Relaxed crystal structures

Lu2Se3 (Pnma), relaxed in r2SCAN+rVV10:
{"group": "Pnma", "cell": {"a": 10.86, "b": 3.905, "c": 10.825}, "sites": [["Lu", "4c", 0.986, 0.25, 0.3123], ["Lu", "4c", 0.3067, 0.25, 0.5016], ["Se", "4c", 0.0451, 0.25, 0.874], ["Se", "4c", 0.8823, 0.25, 0.5559], ["Se", "4c", 0.2245, 0.25, 0.1928]]}

Lu2Se3 (P21/m), relaxed in r2SCAN+rVV10:
{"group": "P2_1/m", "cell": {"a": 11.313, "b": 3.974, "c": 11.548, "beta": 109.44}, "sites": [["Lu", "2e", 0.0678, 0.25, 0.1669], ["Lu", "2e", 0.6595, 0.75, 0.0826], ["Lu", "2e", 0.4569, 0.25, 0.3075], ["Lu", "2e", 0.1835, 0.75, 0.5009], ["Se", "2e", 0.8945, 0.75, 0.0621], ["Se", "2e", 0.2466, 0.75, 0.2766], ["Se", "2e", 0.0202, 0.25, 0.3838], ["Se", "2e", 0.6933, 0.25, 0.2506], ["Se", "2e", 0.4187, 0.75, 0.0988], ["Se", "2e", 0.3898, 0.25, 0.535]]}

Lu2Se3 (P21/m), relaxed in PBEsol:
{"group": "P2_1/m", "cell": {"a": 11.226, "b": 3.941, "c": 11.493, "beta": 109.41}, "sites": [["Lu", "2e", 0.0688, 0.25, 0.1671], ["Lu", "2e", 0.6583, 0.75, 0.0816], ["Lu", "2e", 0.4567, 0.25, 0.3068], ["Lu", "2e", 0.1832, 0.75, 0.5015], ["Se", "2e", 0.8945, 0.75, 0.0622], ["Se", "2e", 0.2482, 0.75, 0.2782], ["Se", "2e", 0.0181, 0.25, 0.3829], ["Se", "2e", 0.6923, 0.25, 0.2505], ["Se", "2e", 0.4173, 0.75, 0.0999], ["Se", "2e", 0.3895, 0.25, 0.5338]]}

Lu2Se3 (Fddd), relaxed in PBEsol:
{"group": "Fddd", "origin": 2, "cell": {"a": 11.125, "b": 7.917, "c": 23.637}, "sites": [["Lu", "16g", 0.125, 0.125, 0.0415], ["Lu", "16g", 0.125, 0.125, 0.3768], ["Se", "16f", 0.125, 0.3724, 0.125], ["Se", "32h", 0.3739, 0.1295, 0.0429]]}

Lu2Se3 (Pbcn), relaxed in r2SCAN+rVV10:
{"group": "Pbcn", "cell": {"a": 10.115, "b": 6.998, "c": 7.29}, "sites": [["Lu", "8d", 0.1071, 0.249, 0.0431], ["Se", "8d", 0.1543, 0.3911, 0.4009], ["Se", "4c", 0, 0.9459, 0.25]]}

Lu3InSe6 (P21/m), relaxed in r2SCAN+rVV10:
{"group": "P2_1/m", "cell": {"a": 11.173, "b": 3.984, "c": 11.505, "beta": 108.84}, "sites": [["Lu", "2e", 0.0659, 0.25, 0.1671], ["In", "2e", 0.6602, 0.75, 0.0872], ["Lu", "2e", 0.4554, 0.25, 0.3057], ["Lu", "2e", 0.1825, 0.75, 0.5019], ["Se", "2e", 0.8915, 0.75, 0.061], ["Se", "2e", 0.2454, 0.75, 0.2745], ["Se", "2e", 0.0183, 0.25, 0.3835], ["Se", "2e", 0.6909, 0.25, 0.2488], ["Se", "2e", 0.4233, 0.75, 0.0981], ["Se", "2e", 0.3883, 0.25, 0.5363]]}

Lu2Se3 (C2/m), relaxed in r2SCAN+rVV10:
{"group": "C2/m", "cell": {"a": 13.002, "b": 3.9, "c": 15.666, "beta": 107.68}, "sites": [["Lu", "4i", 0.1566, 0.5, 0.0632], ["Lu", "4i", 0.4702, 0.5, 0.2556], ["Lu", "4i", 0.2614, 0.5, 0.3925], ["Se", "2a", 0, 0, 0], ["Se", "4i", 0.3156, 0, 0.111], ["Se", "4i", 0.1072, 0.5, 0.2221], ["Se", "4i", 0.3862, 0, 0.346], ["Se", "4i", 0.1298, 0, 0.4266]]}

Lu2Se3 (C2/m), relaxed in r2SCAN+rVV10:
{"group": "C2/m", "cell": {"a": 12.811, "b": 3.839, "c": 9.896, "beta": 93.58}, "sites": [["Lu", "2a", 0, 0, 0], ["Lu", "2c", 0, 0, 0.5], ["Lu", "4i", 0.2475, 0, 0.2703], ["Se", "4i", 0.9026, 0, 0.2452], ["Se", "4i", 0.1431, 0.5, 0.0897], ["Se", "4i", 0.1462, 0.5, 0.4438]]}

Lu2Se3 (C2/m), relaxed in r2SCAN+rVV10:
{"group": "C2/m", "cell": {"a": 12.957, "b": 3.9, "c": 20.842, "beta": 104.54}, "sites": [["Lu", "2a", 0, 0, 0], ["Lu", "2c", 0, 0, 0.5], ["Lu", "4i", 0.3132, 0, 0.0955], ["Lu", "4i", 0.4283, 0.5, 0.2592], ["Lu", "4i", 0.7132, 0.5, 0.3886], ["Se", "4i", 0.1546, 0.5, 0.0389], ["Se", "4i", 0.4647, 0.5, 0.1251], ["Se", "4i", 0.2773, 0, 0.2137], ["Se", "4i", 0.5838, 0, 0.3005], ["Se", "4i", 0.3632, 0.5, 0.376], ["Se", "4i", 0.6376, 0, 0.4735]]}

Lu2Se3 (Pnma), relaxed in r2SCAN+rVV10:
{"group": "Pnma", "cell": {"a": 9.95, "b": 3.84, "c": 12.719}, "sites": [["Lu", "4c", 0.9792, 0.25, 0.7401], ["Lu", "4c", 0.2212, 0.25, -0.0013], ["Se", "4c", 0.0466, 0.75, 0.892], ["Se", "4c", 0.2634, 0.75, 0.1543], ["Se", "4c", 0.3988, 0.75, 0.8985]]}

Lu3InSe6 (C2/m), relaxed in r2SCAN+rVV10:
{"group": "C2/m", "cell": {"a": 12.844, "b": 3.855, "c": 9.729, "beta": 93.69}, "sites": [["Lu", "2a", 0, 0, 0], ["Lu", "4i", 0.246, 0, 0.2722], ["In", "2c", 0, 0, 0.5], ["Se", "4i", 0.0973, 0, 0.7505], ["Se", "4i", 0.3515, 0, 0.5505], ["Se", "4i", 0.3563, 0, 0.9133]]}

Lu3InSe6 (Pm), relaxed in r2SCAN+rVV10:
{"group": "Pm", "cell": {"a": 11.229, "b": 3.972, "c": 11.516, "beta": 108.99}, "sites": [["Lu", "1a", 0.0659, 0, 0.1671], ["In", "1b", 0.934, 0.5, 0.8301], ["In", "1b", 0.6645, 0.5, 0.0839], ["Lu", "1a", 0.3409, 0, 0.9171], ["Lu", "1a", 0.4558, 0, 0.3041], ["Lu", "1b", 0.5475, 0.5, 0.6934], ["Lu", "1b", 0.1869, 0.5, 0.5024], ["Lu", "1a", 0.8176, 0, 0.494], ["Se", "1b", 0.8924, 0.5, 0.0565], ["Se", "1a", 0.1021, 0, 0.9357], ["Se", "1b", 0.2453, 0.5, 0.2735], ["Se", "1a", 0.7554, 0, 0.7159], ["Se", "1a", 0.0202, 0, 0.3846], ["Se", "1b", 0.9801, 0.5, 0.6156], ["Se", "1a", 0.6907, 0, 0.2448], ["Se", "1b", 0.3089, 0.5, 0.7503], ["Se", "1b", 0.4224, 0.5, 0.0989], ["Se", "1a", 0.5824, 0, 0.9009], ["Se", "1a", 0.3908, 0, 0.5336], ["Se", "1b", 0.6121, 0.5, 0.46]]}

LuSe2 (P21/c), relaxed in r2SCAN+rVV10:
{"group": "P2_1/c", "cell": {"a": 8.082, "b": 3.993, "c": 8.124, "beta": 90.1}, "sites": [["Lu", "4e", 0.2737, 0.2783, 0.1271], ["Se", "4e", 0.6288, 0.2578, 0.1252], ["Se", "4e", -0.0026, 0.3063, 0.3794]]}
